Relaxed surfaces of Mn3SbAs (P3m1)

Miller indices refer to the conventional cell with roughly a = 4.3 Å, c = 6.8 Å. A slab's termination, or an adsorbate's site, needn't be the most stable one. Unless it was free, the lattice is the bulk crystal's, which may come from another functional.

A (0001) slab (2 As, 6 Mn and 2 Sb atoms), relaxed in r2SCAN+rVV10 with the first 4 atoms held:
10
Lattice="4.1978 0 0 -2.0989 3.6354 0 0 0 25.9821" pbc="T T F"
Mn 0 2.424 11.064
Sb 2.099 1.212 12.181
Mn 0 0 13.801
As 0 2.424 15.227
As 0 2.424 8.398
Mn 0 0 8.598
Mn 2.099 1.212 9.494
Mn 2.099 1.212 16.088
Mn 0 2.424 17.772
Sb 2.099 1.212 18.87

A (10-10) slab (12 As, 36 Mn and 12 Sb atoms), relaxed in r2SCAN+rVV10 with the first 24 atoms held:
60
Lattice="8.3956 0 0 0 13.3228 0 0 0 25.1862" pbc="T T F"
Mn 2.099 0.062 10.775
Mn 6.297 0.062 10.775
Mn 2.099 6.723 10.775
Mn 6.297 6.723 10.775
As 0 1.487 11.987
As 4.198 1.487 11.987
Mn 0 3.985 11.987
Mn 4.198 3.985 11.987
As 0 8.149 11.987
As 4.198 8.149 11.987
Mn 0 10.647 11.987
Mn 4.198 10.647 11.987
Mn 2.099 2.3 13.199
Mn 6.297 2.3 13.199
Sb 2.099 5.102 13.199
Sb 6.297 5.102 13.199
Mn 2.099 8.962 13.199
Mn 6.297 8.962 13.199
Sb 2.099 11.764 13.199
Sb 6.297 11.764 13.199
Mn 0 0.062 14.411
Mn 4.198 0.062 14.411
Mn 0 6.723 14.411
Mn 4.198 6.723 14.411
Mn 4.206 0.395 7.916
Mn 0.007 7.056 7.914
As 2.136 1.505 8.563
As 6.273 1.512 8.568
As 2.075 8.173 8.568
As 6.333 8.166 8.562
Sb 0.011 4.918 9.405
Sb 4.195 5.085 9.431
Sb 4.212 11.579 9.406
Sb 8.389 11.745 9.434
Mn 0.008 2.086 9.549
Mn 4.205 8.745 9.548
Mn 4.203 2.319 9.652
Mn 0.005 8.98 9.652
Mn 2.115 3.533 10.206
Mn 6.288 3.552 10.196
Mn 2.091 10.216 10.192
Mn 6.312 10.189 10.21
Mn 3.522 3.676 15.036
Mn 7.728 10.335 15.029
As 2.238 1.505 15.5
As 6.438 8.169 15.5
As 6.834 1.764 15.626
Mn 0.598 3.431 15.648
As 2.64 8.427 15.627
Mn 4.8 10.094 15.647
Mn 6.315 4.268 15.865
Mn 2.122 10.931 15.863
Mn 2.259 5.921 16.199
Mn 6.452 12.578 16.187
Mn 4.529 1.736 16.689
Mn 0.334 8.403 16.69
Sb 8.234 5.619 17.163
Sb 4.037 12.279 17.167
Sb 8.379 11.184 17.442
Sb 4.181 4.513 17.45

A (01-12) slab (10 As, 30 Mn and 10 Sb atoms), relaxed in r2SCAN+rVV10 with the first 10 atoms held:
50
Lattice="4.1978 0 0 0 19.7219 0 0 0 24.7174" pbc="T T F"
As 2.099 2.759 12.052
As 2.099 12.62 12.052
Mn 0 0.903 12.284
Mn 0 4.202 12.271
Mn 0 10.763 12.284
Mn 0 14.063 12.271
Mn 0 7.127 12.666
Sb 2.099 8.775 12.661
Mn 0 16.988 12.666
Sb 2.099 18.636 12.661
As 2.099 7.261 7.232
As 2.099 17.122 7.232
Sb 2.099 3.496 7.33
Sb 2.099 13.357 7.33
Mn 0 5.517 7.62
Mn 0 15.378 7.62
Mn 0 8.422 7.731
Mn 0 18.283 7.731
Mn 0 2.529 8.57
Mn 0 12.39 8.57
As 0 0.206 9.636
As 0 10.067 9.636
Mn 2.099 1.539 9.824
Mn 2.099 8.065 9.771
Mn 2.099 11.4 9.824
Mn 2.099 17.926 9.771
Mn 2.099 4.323 10.006
Mn 2.099 14.184 10.006
Sb 0 6.041 10.289
Sb 0 15.902 10.289
As 0 5.436 14.497
As 0 15.297 14.497
Mn 2.099 3.615 14.684
Mn 2.099 13.476 14.684
Mn 2.099 6.911 14.757
Mn 2.099 16.772 14.757
Sb 0 1.555 15.137
Mn 2.099 9.806 15.127
Sb 0 11.416 15.137
Mn 2.099 19.667 15.127
Mn 0 3.763 16.554
Mn 0 13.624 16.554
Mn 0 9.361 16.889
Mn 0 19.222 16.889
As 2.099 8.069 17.021
As 2.099 17.93 17.021
Mn 0 6.357 17.084
Mn 0 16.218 17.084
Sb 2.099 4.545 17.918
Sb 2.099 14.406 17.918

A (11-20) slab (10 As, 30 Mn and 10 Sb atoms), relaxed in r2SCAN+rVV10 with the first 10 atoms held:
50
Lattice="7.2708 0 0 0 13.3228 0 0 0 22.6756" pbc="T T F"
Mn 3.635 0.062 11.338
As 6.059 1.487 11.338
Mn 1.212 2.3 11.338
Mn 6.059 3.985 11.338
Sb 1.212 5.102 11.338
Mn 3.635 6.723 11.338
As 6.059 8.149 11.338
Mn 1.212 8.962 11.338
Mn 6.059 10.647 11.338
Sb 1.212 11.764 11.338
Sb 1.315 5.465 6.747
Sb 1.313 12.126 6.748
As 5.814 1.448 7.171
As 5.81 8.114 7.17
Mn 0.959 1.453 7.298
Mn 0.956 8.116 7.293
Mn 6.642 3.778 7.54
Mn 6.639 10.443 7.548
Mn 3.595 0.103 7.61
Mn 3.596 6.764 7.609
Mn 2.214 4.101 8.94
Mn 2.208 10.759 8.939
Sb 4.791 4.953 9.208
Sb 4.782 11.615 9.212
As 2.411 1.614 9.299
Mn 4.825 2.259 9.295
Mn 7.068 6.56 9.251
As 2.406 8.273 9.297
Mn 4.822 8.919 9.296
Mn 7.06 13.218 9.251
As 2.411 1.614 13.377
Mn 4.825 2.259 13.38
Mn 7.068 6.56 13.424
As 2.406 8.273 13.379
Mn 4.822 8.919 13.38
Mn 7.06 13.218 13.425
Sb 4.791 4.953 13.468
Sb 4.782 11.615 13.464
Mn 2.214 4.101 13.735
Mn 2.208 10.759 13.737
Mn 3.595 0.103 15.066
Mn 6.642 3.778 15.135
Mn 3.596 6.764 15.066
Mn 6.639 10.443 15.127
Mn 0.959 1.453 15.377
Mn 0.956 8.116 15.383
As 5.814 1.448 15.505
As 5.81 8.114 15.506
Sb 1.315 5.465 15.929
Sb 1.313 12.126 15.928
